Relaxed structures: R-3m B6As(10-11) on F-43m CdS(110)

2 cells of B6As(10-11) on 2 of CdS(110), with [1-210] along [001]; the film is strained by −4.4% and −4.4% in the plane and +1.9% along its normal. The learned potential PET-MAD placed the film on the substrate, for up to three pairs of terminations. DFT then relaxed up to 6 Å on each side of the interface, with the rest of the substrate held and the rest of the film rigid, and the same atoms of each slab alone.

The interface (16 As, 96 B, 22 Cd and 22 S atoms), relaxed in r2SCAN+rVV10:
156
Lattice="0 5.862 0 -8.2902 0 0 0 0 56" pbc="T T F"
S -6.21 1.59 7.182
S -2.065 1.59 7.182
Cd -8.283 0.443 7.831
Cd -4.138 0.443 7.831
Cd -6.213 2.965 9.279
Cd -2.067 2.965 9.279
S -8.285 4.418 9.448
S -4.14 4.418 9.448
S -6.214 1.511 11.419
S -2.069 1.511 11.419
Cd -8.287 0.048 11.514
Cd -4.142 0.048 11.514
Cd -6.218 2.931 13.524
Cd -2.072 2.931 13.524
S -4.145 4.396 13.524
S 0 4.396 13.524
Cd -4.145 0 15.596
Cd 0 0 15.596
S -6.218 1.466 15.596
S -2.072 1.466 15.596
Cd -6.218 2.931 17.669
Cd -2.072 2.931 17.669
S -4.145 4.396 17.669
S 0 4.396 17.669
Cd -4.145 0 19.741
Cd 0 0 19.741
S -6.218 1.466 19.741
S -2.072 1.466 19.741
Cd -6.218 2.931 21.814
Cd -2.072 2.931 21.814
S -4.145 4.396 21.814
S 0 4.396 21.814
Cd -8.286 0.099 23.776
Cd -4.16 0.059 23.835
S -2.086 1.506 23.907
S -6.213 1.522 23.953
S -8.248 4.34 25.719
S -4.208 4.443 25.887
Cd -2.123 3.069 25.961
Cd -6.193 2.918 26.118
Cd -7.899 0.103 27.569
S -1.996 1.244 27.737
S -5.86 1.525 28.3
Cd -4.185 5.222 28.285
As -7.847 4.635 29.78
As -1.789 1.71 29.927
B -6.354 1.69 30.183
B -3.397 4.677 30.253
B -8.123 1.698 30.625
B -1.53 4.659 30.567
B -2.545 0.147 30.939
B -7.155 0.301 30.926
B -7.143 3.088 30.881
B -2.566 3.312 30.874
B -5.51 0.772 31.527
B -5.51 2.653 31.505
B -4.171 3.728 31.593
B -4.165 5.571 31.63
B -1.295 3.724 31.997
B -1.286 5.555 32.027
B -0.077 0.815 32.108
B -0.079 2.608 32.083
B -6.83 3.079 32.629
B -2.816 3.281 32.646
B -2.805 0.132 32.679
B -6.826 0.357 32.651
B -5.898 1.722 33.011
B -3.682 4.639 33.325
B -1.967 4.63 33.271
B -7.628 1.72 33.449
As -2.768 1.714 33.809
As -6.856 4.643 33.793
As -4.878 1.715 34.719
As -0.721 4.641 34.774
B -8.157 1.713 35.143
B -4.012 4.644 35.143
B -1.611 1.714 35.416
B -5.756 4.645 35.416
B -4.862 0.133 35.875
B -0.707 0.364 35.873
B -0.717 3.064 35.875
B -4.852 3.295 35.873
B -7.525 0.804 36.661
B -7.528 2.621 36.659
B -3.38 3.735 36.661
B -3.383 5.552 36.659
B -2.142 0.801 36.817
B -2.148 2.619 36.818
B -6.287 3.732 36.817
B -6.293 5.55 36.818
B -4.818 0.13 37.604
B -0.662 0.361 37.603
B -0.673 3.061 37.604
B -4.807 3.292 37.603
B -8.062 1.711 38.063
B -3.916 4.642 38.063
B -1.518 1.71 38.333
B -5.663 4.641 38.333
As -4.802 1.711 38.737
As -0.657 4.642 38.737
As -6.941 1.713 39.679
As -2.796 4.644 39.679
B -1.942 1.713 40.082
B -6.087 4.644 40.082
B -3.686 1.714 40.355
B -7.831 4.645 40.355
B -6.937 0.133 40.814
B -2.782 0.364 40.813
B -2.792 3.064 40.814
B -6.927 3.295 40.813
B -1.31 0.804 41.6
B -1.312 2.621 41.598
B -5.455 3.735 41.6
B -5.457 5.552 41.598
B -4.217 0.801 41.756
B -4.223 2.619 41.757
B -0.072 3.732 41.756
B -0.078 5.55 41.757
B -6.893 0.13 42.543
B -2.737 0.361 42.543
B -2.748 3.061 42.543
B -6.882 3.292 42.543
B -1.846 1.711 43.003
B -5.991 4.642 43.003
B -3.593 1.71 43.272
B -7.738 4.641 43.272
As -6.877 1.711 43.676
As -2.732 4.642 43.676
As -0.721 1.713 44.604
As -4.866 4.644 44.604
B -4.026 1.712 45.034
B -8.171 4.643 45.034
B -5.755 1.713 45.291
B -1.61 4.644 45.291
B -0.718 0.15 45.755
B -4.864 0.345 45.756
B -4.863 3.081 45.755
B -0.719 3.276 45.756
B -6.296 0.737 46.644
B -3.412 0.823 46.55
B -3.411 2.602 46.551
B -6.296 2.686 46.642
B -2.151 3.668 46.644
B -7.557 3.754 46.55
B -7.556 5.533 46.551
B -2.151 5.617 46.642
B -0.685 0.218 47.549
B -4.83 3.149 47.549
B -4.831 0.276 47.55
B -0.686 3.207 47.55
B -4.098 1.713 47.858
B -8.244 4.644 47.858
B -5.854 1.713 48.009
B -1.709 4.644 48.009
As -0.008 1.711 48.843
As -4.153 4.642 48.843

The strained slab of R-3m B6As(10-11) alone (16 As and 96 B atoms), relaxed in r2SCAN+rVV10:
112
Lattice="0 5.862 0 -8.2902 0 0 0 0 33.6" pbc="T T F"
As -3.663 1.721 7.156
As -5.999 4.652 7.17
B -2.309 4.652 8.025
B -7.377 1.721 8.062
B -5.62 1.721 8.086
B -4.055 4.652 8.145
B -3.041 0.234 8.435
B -6.651 0.279 8.422
B -6.651 3.163 8.422
B -3.041 3.208 8.435
B -1.369 3.689 9.101
B -1.369 5.615 9.101
B -0.003 0.782 9.186
B -0.004 2.66 9.186
B -5.42 0.805 9.554
B -5.42 2.637 9.554
B -4.229 3.758 9.646
B -4.229 5.546 9.646
B -2.692 0.16 10.201
B -6.939 0.354 10.211
B -6.939 3.088 10.211
B -2.692 3.282 10.201
B -1.755 4.652 10.586
B -6.111 1.721 10.803
B -7.811 1.721 10.883
B -3.479 4.652 10.987
As -2.713 1.721 11.357
As -6.903 4.652 11.364
As -4.869 1.722 12.317
As -0.722 4.653 12.277
B -8.152 1.722 12.696
B -4.007 4.653 12.696
B -1.606 1.723 12.969
B -5.752 4.654 12.969
B -4.857 0.141 13.428
B -0.703 0.372 13.426
B -0.712 3.072 13.428
B -4.848 3.303 13.426
B -7.52 0.812 14.213
B -7.523 2.629 14.211
B -3.375 3.744 14.213
B -3.378 5.56 14.211
B -2.137 0.81 14.37
B -2.143 2.628 14.37
B -6.282 3.741 14.37
B -6.288 5.559 14.37
B -4.813 0.138 15.156
B -0.657 0.37 15.156
B -0.668 3.069 15.156
B -4.802 3.301 15.156
B -8.057 1.72 15.616
B -3.912 4.651 15.616
B -1.513 1.719 15.886
B -5.658 4.65 15.886
As -4.798 1.72 16.29
As -0.653 4.651 16.29
As -6.937 1.722 17.231
As -2.792 4.653 17.231
B -1.937 1.722 17.635
B -6.082 4.653 17.635
B -3.681 1.723 17.908
B -7.826 4.654 17.908
B -6.932 0.141 18.367
B -2.777 0.372 18.365
B -2.787 3.072 18.367
B -6.923 3.303 18.365
B -1.305 0.812 19.153
B -1.308 2.629 19.151
B -5.45 3.744 19.153
B -5.453 5.56 19.151
B -4.212 0.81 19.309
B -4.218 2.628 19.31
B -0.067 3.741 19.309
B -0.073 5.559 19.31
B -6.888 0.138 20.096
B -2.732 0.37 20.095
B -2.743 3.069 20.096
B -6.877 3.301 20.095
B -1.841 1.72 20.555
B -5.987 4.651 20.555
B -3.588 1.719 20.825
B -7.733 4.65 20.825
As -6.873 1.72 21.229
As -2.728 4.651 21.229
As -0.716 1.722 22.157
As -4.862 4.653 22.157
B -4.022 1.72 22.586
B -8.167 4.651 22.586
B -5.75 1.721 22.844
B -1.605 4.653 22.844
B -0.714 0.158 23.308
B -4.859 0.353 23.309
B -4.859 3.089 23.308
B -0.714 3.284 23.309
B -3.407 0.832 24.103
B -3.406 2.611 24.104
B -7.552 3.763 24.103
B -7.551 5.542 24.104
B -6.291 0.746 24.197
B -6.292 2.695 24.195
B -2.146 3.677 24.197
B -2.147 5.626 24.195
B -0.68 0.227 25.102
B -4.826 0.284 25.103
B -4.825 3.158 25.102
B -0.681 3.215 25.103
B -4.094 1.721 25.411
B -8.239 4.652 25.411
B -5.849 1.721 25.562
B -1.704 4.652 25.562
As -0.004 1.72 26.396
As -4.149 4.651 26.396
